Relaxed point defects in Mg2CdSeS2 (Cmc21)

Each is one defect in a periodic cell, named by the atoms that it adds and removes. Nearby atoms may have rearranged, and its site needn't be the most stable one. Unless it was free, the lattice is the bulk crystal's, which may come from another functional.

One interstitial F atom (Cd8FMg16S16Se8, charge +1), loosely relaxed in r2SCAN+rVV10:
49
Lattice="0 -7.112 6.6439 0 -7.112 -6.6439 12.3793 0 0" pbc="T T T"
S 2.109 -6.035 -4.161
S 10.273 -6.038 -4.158
Se 0.002 -9.479 -4.092
S 4.052 -9.535 -4.149
S 8.334 -9.542 -4.144
Se 6.19 -5.931 -4.079
Cd 0.002 -4.817 -3.402
Cd 6.194 -8.495 -3.333
Mg 2.107 -8.297 -3.318
Mg 10.277 -8.301 -3.315
Mg 3.994 -4.837 -3.27
Mg 8.387 -4.842 -3.265
S 2.083 -8.202 -0.88
S 10.302 -8.208 -0.878
S 3.953 -11.796 -0.838
S 8.425 -11.803 -0.838
Se 12.375 -4.813 -0.751
S 4.083 -4.735 -0.812
S 8.294 -4.738 -0.809
S 2.283 -1.227 -0.774
S 10.096 -1.231 -0.774
Se 12.377 -11.993 -0.722
Se 6.195 -8.538 -0.591
Cd 6.186 -5.962 -0.23
Cd 6.188 -12.681 -0.055
Cd 0.002 -2.269 -0.097
F 6.191 -2.123 -0.103
Mg 3.85 -9.552 -0.029
Mg 8.537 -9.56 -0.027
Cd 0.006 -9.425 -0.019
Mg 2.123 -5.952 0.049
Mg 4.291 -2.437 0.045
Mg 2.137 -13.161 0.051
Mg 10.241 -13.165 0.054
Mg 10.252 -5.958 0.051
Mg 8.095 -2.443 0.052
S 3.856 -9.721 2.394
S 8.538 -9.726 2.398
Cd 6.198 -9 2.439
S 2.157 -6.028 2.488
S 10.218 -6.032 2.489
Se 0.01 -9.365 2.637
Se 6.181 -5.815 2.737
Cd 12.376 -4.9 3.265
Mg 2.185 -8.264 3.441
Mg 10.213 -8.269 3.44
Mg 3.939 -4.676 3.384
Mg 8.431 -4.686 3.386
Se 6.176 -7.39 4.56

One interstitial F atom (Cd8FMg16S16Se8, charge +3), loosely relaxed in r2SCAN+rVV10:
49
Lattice="0 -7.112 6.6439 0 -7.112 -6.6439 12.3793 0 0" pbc="T T T"
F 2.697 -6.327 -4.394
S 9.843 -6.181 -4.162
Se 6.044 -5.978 -4.2
Se 0.083 -9.221 -3.933
Cd 6.253 -8.501 -3.471
Mg 2.429 -8.142 -3.512
Mg 3.93 -4.829 -3.485
Mg 10.071 -8.425 -3.285
Mg 8.039 -4.758 -3.294
Cd 11.493 -5.142 -2.777
S 2.387 -8.147 -1.066
S 4.053 -4.742 -1.056
S 8.442 -11.853 -0.907
S 10.221 -8.281 -0.857
S 8.395 -4.75 -0.893
Se 6.257 -1.32 -0.883
S 4.11 -11.835 -0.847
Se 6.286 -8.428 -0.826
S 2.208 -1.153 -0.794
S 10.308 -1.169 -0.814
Cd 0.157 -9.084 -0.659
Se 0.019 -4.859 -0.442
Cd 6.298 -13.013 -0.191
Cd 6.19 -5.876 -0.186
Mg 4.16 -2.511 -0.1
Mg 8.354 -9.623 0.022
Mg 4.153 -9.543 -0.038
Mg 2.341 -5.992 0.046
Mg 8.354 -2.474 -0.031
Cd 0.057 -2.195 0.002
Mg 10.184 -13.146 0.096
Se 0.222 -11.83 0.081
Mg 2.523 -13.234 0.242
Mg 10.112 -6.07 0.173
S 0.711 -11.125 2.162
Se 0.087 -9.006 2.304
S 4.117 -2.497 2.331
S 3.986 -9.616 2.398
S 8.337 -2.605 2.387
S 8.378 -9.643 2.454
Se 6.172 -5.954 2.47
S 2.219 -5.921 2.489
S 10.311 -6.047 2.597
Cd 0.049 -4.715 2.642
Cd 6.183 -8.498 3.123
Mg 8.286 -4.826 3.316
Mg 10.124 -8.326 3.425
Mg 2.351 -8.157 3.414
Mg 4.143 -4.687 3.357

One interstitial F atom (Cd8FMg16S16Se8, charge +2, atomic moments summing to 0.6 μB), loosely relaxed in r2SCAN+rVV10:
49
Lattice="0 -7.112 6.6439 0 -7.112 -6.6439 12.3793 0 0" pbc="T T T"
F 2.654 -6.325 -4.426
S 4.127 -9.599 -4.277
S 8.362 -9.681 -4.225
S 9.95 -6.121 -4.226
Se 6.048 -5.935 -4.126
Se 0.092 -9.263 -3.959
Cd 6.263 -8.478 -3.45
Mg 2.397 -8.14 -3.51
Mg 3.863 -4.8 -3.509
Mg 10.13 -8.36 -3.306
Mg 8.128 -4.767 -3.289
Cd 11.747 -5.124 -2.951
S 2.31 -8.158 -1.05
S 3.984 -4.749 -1.051
S 8.367 -11.867 -0.89
S 10.211 -8.27 -0.864
S 8.345 -4.767 -0.865
S 4.069 -11.839 -0.797
Se 6.25 -8.432 -0.801
Se 6.231 -1.334 -0.838
S 2.181 -1.158 -0.769
S 10.283 -1.214 -0.823
Se 0.101 -11.96 -0.596
Cd 0.108 -9.259 -0.632
Se 12.349 -4.879 -0.516
Cd 6.131 -5.87 -0.184
Cd 6.244 -13.026 -0.122
Mg 4.113 -2.518 -0.074
Mg 10.227 -13.129 -0.022
Mg 8.352 -9.616 0.008
Mg 4.095 -9.525 -0.024
Mg 8.342 -2.489 -0.009
Cd 0.032 -2.273 0.006
Mg 2.238 -5.988 0.057
Mg 2.31 -13.152 0.189
Mg 10.141 -6.046 0.155
S 0.992 -11.068 2.174
Se 0.169 -9.041 2.291
S 4.067 -9.564 2.428
S 8.401 -9.635 2.45
S 2.22 -5.91 2.501
Se 6.186 -5.912 2.488
S 10.344 -6.048 2.594
Cd 6.248 -8.454 3.159
Cd 0.089 -4.773 3.243
Mg 8.328 -4.815 3.326
Mg 10.169 -8.331 3.415
Mg 2.39 -8.135 3.441
Mg 4.13 -4.687 3.396

One interstitial F atom (Cd16FMg32S32Se16, charge -1), loosely relaxed in r2SCAN+rVV10:
97
Lattice="0 -14.2241 0 -12.3793 -7.112 0 0 -7.112 -13.2878" pbc="T T T"
Mg -10.222 -20.178 -13.275
Mg -2.147 -20.181 -13.276
Mg -2.171 -13.081 -13.274
Mg -4.045 -9.519 -13.285
S -8.344 -23.728 -10.864
S -8.342 -16.617 -10.892
S -4.008 -16.646 -10.876
S -10.232 -13.068 -10.883
S -10.209 -20.163 -10.822
S -2.129 -20.18 -10.831
S -2.17 -13.088 -10.831
Se -6.187 -12.925 -10.774
S -4.055 -9.523 -10.839
Se -0.056 -9.395 -10.807
Se -12.366 -23.618 -10.728
Se -6.206 -20.022 -10.721
Cd -6.202 -22.596 -10.067
Cd -6.174 -15.499 -10.14
Mg -10.272 -15.367 -10.071
Cd -0.007 -11.94 -10.081
Cd -12.352 -26.18 -9.981
Mg -10.218 -22.45 -9.96
Mg -4.027 -18.91 -9.964
Mg -2.145 -15.368 -9.958
Mg -8.349 -11.788 -9.998
Mg -2.171 -8.238 -9.966
Mg -8.35 -18.849 -9.894
Mg -4.048 -11.8 -9.941
S -10.422 -15.45 -7.697
S -8.318 -11.723 -7.585
S -10.21 -22.41 -7.518
S -3.988 -18.938 -7.525
S -8.342 -18.709 -7.46
Se -6.055 -15.548 -7.521
S -2.088 -15.391 -7.518
S -4.069 -11.811 -7.505
S -2.208 -8.241 -7.529
Se -0.028 -11.991 -7.43
Se -6.202 -8.319 -7.413
Se -12.213 -12.038 -7.346
Cd -12.314 -23.681 -6.78
Cd -6.234 -19.946 -6.791
Cd -6.267 -13.015 -6.76
Cd -0.087 -9.43 -6.777
Mg -10.175 -20.107 -6.665
Mg -3.973 -16.667 -6.655
Mg -2.184 -13.107 -6.658
Mg -8.343 -9.496 -6.659
Mg -4.077 -9.527 -6.654
Mg -2.072 -5.961 -6.66
Mg -8.37 -16.227 -6.553
Mg -9.909 -13.315 -6.543
F -8.405 -14.365 -5.941
S -10.237 -20.204 -4.212
S -4.066 -16.618 -4.207
S -2.154 -13.062 -4.211
S -8.344 -9.53 -4.205
S -4.023 -9.521 -4.204
S -2.179 -5.957 -4.209
S -8.36 -16.71 -4.112
Se -12.365 -16.467 -4.113
S -10.318 -13.021 -4.106
Se -6.172 -12.908 -4.087
Se -6.188 -5.83 -4.116
Se -0.033 -2.239 -4.104
Cd -12.375 -19.032 -3.467
Cd -6.249 -15.478 -3.465
Cd -6.184 -8.391 -3.467
Cd -0.064 -4.791 -3.409
Mg -8.347 -18.964 -3.308
Mg -10.191 -15.319 -3.319
Mg -2.187 -15.334 -3.338
Mg -8.361 -11.819 -3.33
Mg -4.032 -11.793 -3.318
Mg -10.239 -8.254 -3.348
Mg -2.141 -8.231 -3.335
Mg -4.054 -4.672 -3.34
S -8.342 -18.923 -0.867
S -10.234 -15.345 -0.858
S -2.179 -15.336 -0.892
S -8.338 -11.799 -0.879
S -4.034 -11.804 -0.868
S -10.239 -8.244 -0.9
S -2.141 -8.237 -0.885
S -4.033 -4.678 -0.891
Se -6.188 -15.493 -0.782
Se -0.008 -11.936 -0.803
Se -6.18 -8.392 -0.801
Se -0.019 -4.841 -0.749
Cd -0.028 -2.268 -0.162
Cd -12.375 -16.496 -0.099
Cd -6.193 -12.936 -0.097
Cd -6.181 -5.828 -0.133
Mg -8.343 -16.631 -0.019
Mg -8.344 -9.519 -0.033
Mg -4.021 -9.524 -0.02
Mg -10.24 -5.964 -0.023

One interstitial F atom (Cd16FMg32S32Se16, atomic moments summing to 0.7 μB), relaxed in r2SCAN+rVV10:
97
Lattice="0 -14.2241 0 -12.3793 -7.112 0 0 -7.112 -13.2878" pbc="T T T"
Mg -8.352 -23.734 -13.283
Mg -10.232 -13.083 -13.278
Mg -2.146 -13.082 -13.279
Mg -4.026 -9.51 -13.284
S -10.243 -20.223 -10.856
S -2.136 -20.222 -10.857
S -8.414 -16.697 -10.933
S -3.964 -16.697 -10.934
S -8.341 -23.759 -10.836
Se -6.19 -20.055 -10.758
S -10.22 -13.109 -10.832
S -2.158 -13.108 -10.832
S -4.037 -9.536 -10.837
Se -12.358 -16.502 -10.721
Se -0.021 -16.503 -10.721
Se -6.19 -12.938 -10.731
Cd -6.189 -15.602 -10.599
Cd -12.377 -26.184 -10.072
Cd -6.189 -22.615 -10.066
Cd -0.001 -11.959 -10.072
Mg -10.235 -22.489 -9.956
Mg -8.361 -18.953 -9.989
Mg -4.018 -18.954 -9.989
Mg -2.144 -8.264 -9.956
Mg -10.201 -15.373 -9.908
Mg -2.177 -15.372 -9.908
Mg -8.372 -11.801 -9.943
Mg -4.006 -11.802 -9.943
Se -6.188 -15.049 -7.956
S -8.376 -18.943 -7.568
S -4.002 -18.942 -7.568
S -10.288 -22.474 -7.514
S -10.082 -15.43 -7.476
S -2.295 -15.429 -7.476
S -8.387 -11.74 -7.505
S -3.991 -11.74 -7.506
S -2.089 -8.25 -7.514
Se -12.345 -11.97 -7.421
Se -0.033 -11.97 -7.422
Se -6.188 -8.376 -7.41
Cd -6.189 -19.994 -6.786
Cd -12.291 -16.509 -6.777
Cd -0.086 -16.509 -6.776
Mg -10.246 -20.191 -6.66
Cd -6.189 -12.709 -6.701
Mg -2.132 -5.967 -6.66
Mg -8.063 -16.693 -6.622
Mg -4.315 -16.691 -6.623
Mg -10.202 -13.138 -6.643
Mg -2.176 -13.137 -6.643
Mg -8.373 -9.467 -6.636
Mg -4.005 -9.468 -6.637
F -6.189 -17.065 -6.26
S -10.218 -20.181 -4.213
S -8.39 -16.601 -4.168
S -3.988 -16.601 -4.169
S -10.242 -13.072 -4.2
S -2.136 -13.071 -4.2
S -8.328 -9.516 -4.187
S -4.05 -9.518 -4.187
S -2.16 -5.957 -4.213
Se -6.19 -12.983 -4.095
Se -12.374 -9.374 -4.116
Se -0.005 -9.374 -4.117
Se -6.189 -5.797 -4.109
Cd -12.366 -19.042 -3.447
Cd -6.189 -15.585 -3.424
Cd -6.189 -8.351 -3.44
Mg -10.229 -8.235 -3.351
Mg -2.15 -8.234 -3.351
Cd -0.012 -4.819 -3.447
Mg -8.348 -18.882 -3.336
Mg -10.255 -15.338 -3.307
Mg -2.124 -15.338 -3.308
Mg -8.347 -11.81 -3.35
Mg -4.032 -11.811 -3.35
Mg -4.03 -4.658 -3.337
S -8.35 -18.907 -0.871
S -10.241 -15.354 -0.862
S -2.138 -15.353 -0.863
S -8.341 -11.826 -0.91
S -4.037 -11.826 -0.91
S -10.246 -8.227 -0.907
S -2.133 -8.227 -0.908
S -4.029 -4.683 -0.872
Se -12.372 -19.049 -0.783
Se -6.189 -15.507 -0.765
Se -0.005 -4.825 -0.783
Se -6.19 -8.397 -0.743
Cd -6.189 -5.797 -0.172
Cd -6.189 -12.939 -0.121
Mg -8.395 -9.548 -0.081
Mg -3.984 -9.548 -0.082
Cd -12.374 -9.38 -0.091
Cd -0.005 -9.38 -0.092
Mg -10.234 -13.078 -0.006
Mg -2.144 -13.077 -0.006
